Relaxed surfaces of K2TaIrO6 (Fm-3m)

Miller indices refer to the conventional cell with roughly a = 7.9 Å. A slab's termination, or an adsorbate's site, needn't be the most stable one. Unless it was free, the lattice is the bulk crystal's, which may come from another functional.

A (100) slab (3 Ir, 6 K, 18 O and 3 Ta atoms, net moment 5.8 μB), relaxed in r2SCAN with the first 10 atoms held:
30
Lattice="5.5716 0 0 0 5.5716 0 0 0 25.4214" pbc="T T F"
Ir 0 0 11.72
O 1.384 1.384 11.72
O 4.187 1.384 11.72
Ta 2.786 2.786 11.72
O 1.384 4.187 11.72
O 4.187 4.187 11.72
O 0 0 13.678
K 2.786 0 13.69
K 0 2.786 13.69
O 2.786 2.786 13.702
O 1.386 1.386 7.67
O 4.185 1.386 7.67
O 1.386 4.185 7.67
O 4.185 4.185 7.67
Ir 2.786 2.786 7.776
Ta 0 0 7.873
O 0 0 9.721
K 2.786 0 9.707
K 0 2.786 9.707
O 2.786 2.786 9.693
O 1.408 1.408 15.68
O 4.164 1.408 15.68
Ir 2.786 2.786 15.719
O 1.408 4.164 15.68
O 4.164 4.164 15.68
Ta 0 0 15.797
O 0 0 17.642
O 2.786 2.786 17.563
K 2.786 0 17.756
K 0 2.786 17.756

A (100) slab (3 Ir, 6 K, 18 O and 3 Ta atoms, net moment 5.6 μB), relaxed in r2SCAN:
30
Lattice="5.5716 0 0 0 5.5716 0 0 0 27.3792" pbc="T T F"
K 2.786 0 7.695
O 2.786 2.786 7.791
O 1.382 1.355 9.606
O 4.19 1.355 9.606
Ir 2.786 2.786 9.603
O 1.382 4.217 9.606
O 4.19 4.217 9.606
Ta 0 0 9.903
O 2.786 2.786 11.628
O 0 0 11.716
K 2.786 0 11.709
K 0 2.786 11.679
Ir 0 0 13.69
O 1.394 1.395 13.69
O 4.178 1.395 13.69
Ta 2.786 2.786 13.69
O 1.394 4.177 13.69
O 4.178 4.177 13.69
O 0 0 15.663
K 2.786 0 15.67
K 0 2.786 15.701
O 2.786 2.786 15.751
Ta 0 0 17.476
O 1.382 1.355 17.773
O 4.19 1.355 17.773
Ir 2.786 2.786 17.776
O 1.382 4.217 17.773
O 4.19 4.217 17.773
O 2.786 2.786 19.588
K 2.786 0 19.684

A (211) slab (7 Ir, 14 K, 42 O and 7 Ta atoms, net moment 13.9 μB), relaxed in r2SCAN:
70
Lattice="5.5716 0 0 0 13.6476 0 0 0 26.8286" pbc="T T F"
O 2.822 1.685 7.208
K 2.788 12.742 7.703
O 4.01 8.198 7.781
K 2.908 5.79 8.224
O 0.209 12.678 8.628
O 0.104 5.685 8.677
Ta 2.842 2.383 8.843
Ir 3.056 9.22 8.857
O 4.024 10.738 8.973
O 4.301 3.46 9.224
O 1.403 3.461 9.286
O 1.441 10.221 9.488
O 2.557 7.834 9.99
Ta 0.155 11.578 10.048
O 2.861 1.004 10.097
Ir 0.046 4.63 10.142
K 0.023 7.951 10.147
K 0.067 1.164 10.204
O 4.191 5.714 10.949
O 1.417 5.681 11.027
O 4.234 12.52 11.038
O 1.451 12.492 11.09
O 0.057 3.422 11.762
Ta 2.799 6.781 11.835
O 5.514 10.187 11.844
Ir 2.87 13.624 11.818
K 2.852 3.439 11.868
K 2.786 10.273 11.875
O 4.166 7.99 12.533
O 1.501 1.142 12.581
O 4.273 1.145 12.592
O 1.396 7.969 12.59
Ta 0.051 2.275 13.414
K 0.033 5.7 13.411
O 2.851 5.669 13.384
Ir 5.568 9.098 13.414
K 0.033 12.497 13.417
O 2.851 12.528 13.444
O 1.501 3.407 14.248
O 4.273 3.405 14.237
O 1.396 10.228 14.238
O 4.166 10.207 14.295
K 2.852 1.11 14.961
Ir 2.87 4.572 15.011
K 2.786 7.924 14.953
O 5.514 8.01 14.984
Ta 2.799 11.416 14.994
O 0.057 1.127 15.067
O 1.451 5.704 15.739
O 4.234 5.677 15.79
O 1.417 12.515 15.801
O 4.191 12.483 15.879
K 0.067 3.385 16.624
O 2.861 3.545 16.731
K 0.023 10.245 16.682
Ir 0.046 13.567 16.686
Ta 0.155 6.619 16.781
O 2.557 10.362 16.838
O 1.441 7.976 17.341
O 1.403 1.088 17.542
O 4.301 1.089 17.604
O 4.024 7.459 17.856
Ta 2.842 2.166 17.986
Ir 3.056 8.977 17.971
O 0.209 5.519 18.2
O 0.104 12.512 18.151
K 2.908 12.407 18.604
O 4.01 9.999 19.047
K 2.788 5.454 19.125
O 2.822 2.864 19.62

A (210) slab (6 Ir, 12 K, 36 O and 6 Ta atoms, net moment 12 μB), relaxed in r2SCAN:
60
Lattice="7.8795 0 0 -3.9397 8.8095 0 0 0 26.1422" pbc="T T F"
O 0.088 2.713 7.351
K 1.952 6.458 7.616
K 1.9 0.844 8.496
O 3.845 8.071 8.682
O 2.044 3.788 8.804
O 0.072 8.047 8.751
Ta -0.164 3.605 8.877
O 5.796 3.558 8.95
O 4.116 5.539 9.014
Ir 3.858 3.758 9.069
O 0.004 5.461 9.306
K 5.916 0.899 9.391
O 3.848 2.335 10.213
Ir 0.019 7.145 10.323
Ta 3.996 7.254 10.3
O 0.079 2.567 10.423
O 1.991 7.014 10.393
O -1.937 7.168 10.392
O 7.861 0.033 11.385
K 1.921 4.448 11.404
K -1.95 4.48 11.426
O 0.045 8.779 11.375
O 3.978 6.097 12.112
O -0.024 6.15 12.119
O 1.962 1.731 12.249
O 5.914 1.794 12.168
Ir 0.009 1.748 12.263
Ta 3.93 1.674 12.269
O 3.927 3.516 12.993
O 0.013 3.531 13.149
K -2.011 7.936 13.078
K 2.011 7.921 13.064
O 1.978 5.316 13.893
Ir 3.931 5.299 13.88
Ta 0.009 5.374 13.873
O 3.963 0.897 14.023
O -0.038 0.951 14.03
O -1.975 5.254 13.974
K 2.019 2.599 14.738
K 5.89 2.568 14.716
O 3.959 7.015 14.758
O -0.045 7.078 14.767
O 1.948 0.033 15.749
O 3.86 4.48 15.719
Ta 3.884 8.604 15.842
Ir -0.019 8.712 15.819
O 1.937 8.689 15.75
O 0.091 4.713 15.929
O 3.936 1.586 16.837
K -1.976 6.149 16.751
O -0.176 1.509 17.129
Ir 0.082 3.29 17.073
O 6.023 3.49 17.193
O 1.896 3.259 17.338
Ta 4.104 3.442 17.265
O -0.072 7.81 17.391
O 4.035 7.787 17.461
K 2.04 6.203 17.646
K 1.987 0.59 18.527
O 3.852 4.334 18.791

A (110) slab (4 Ir, 8 K, 24 O and 4 Ta atoms, net moment 8 μB), relaxed in r2SCAN:
40
Lattice="5.5716 0 0 0 7.8795 0 0 0 26.7203" pbc="T T F"
O 3.594 3.94 7.564
O 1.36 0 7.914
K 0 2.047 8.797
K 0 5.832 8.797
O 2.901 1.927 9.172
Ir 2.923 3.94 9.178
O 2.901 5.952 9.172
Ta 2.549 0 9.258
O 1.366 3.94 10.436
O 4.317 0 10.492
O 1.43 0 10.717
O 4.107 3.94 10.651
Ir 5.506 0 11.977
O 0.009 1.963 11.968
K 2.81 1.971 11.964
Ta 0.072 3.94 11.977
O 0.009 5.917 11.968
K 2.81 5.909 11.964
O 4.08 0 13.308
O 1.499 3.94 13.267
O 4.277 3.94 13.412
O 1.287 0 13.453
Ta 2.713 0 14.743
Ir 2.851 3.94 14.743
O 2.777 1.977 14.752
K 5.547 1.969 14.756
O 2.777 5.902 14.752
K 5.547 5.91 14.756
O 1.356 3.94 16.003
O 4.25 0 16.07
O 4.041 3.94 16.228
O 1.42 0 16.285
Ir 5.434 0 17.542
O 5.457 2.013 17.549
Ta 0.237 3.94 17.463
O 5.457 5.867 17.549
K 2.786 1.893 17.923
K 2.786 5.987 17.923
O 1.426 3.94 18.806
O 4.764 0 19.157
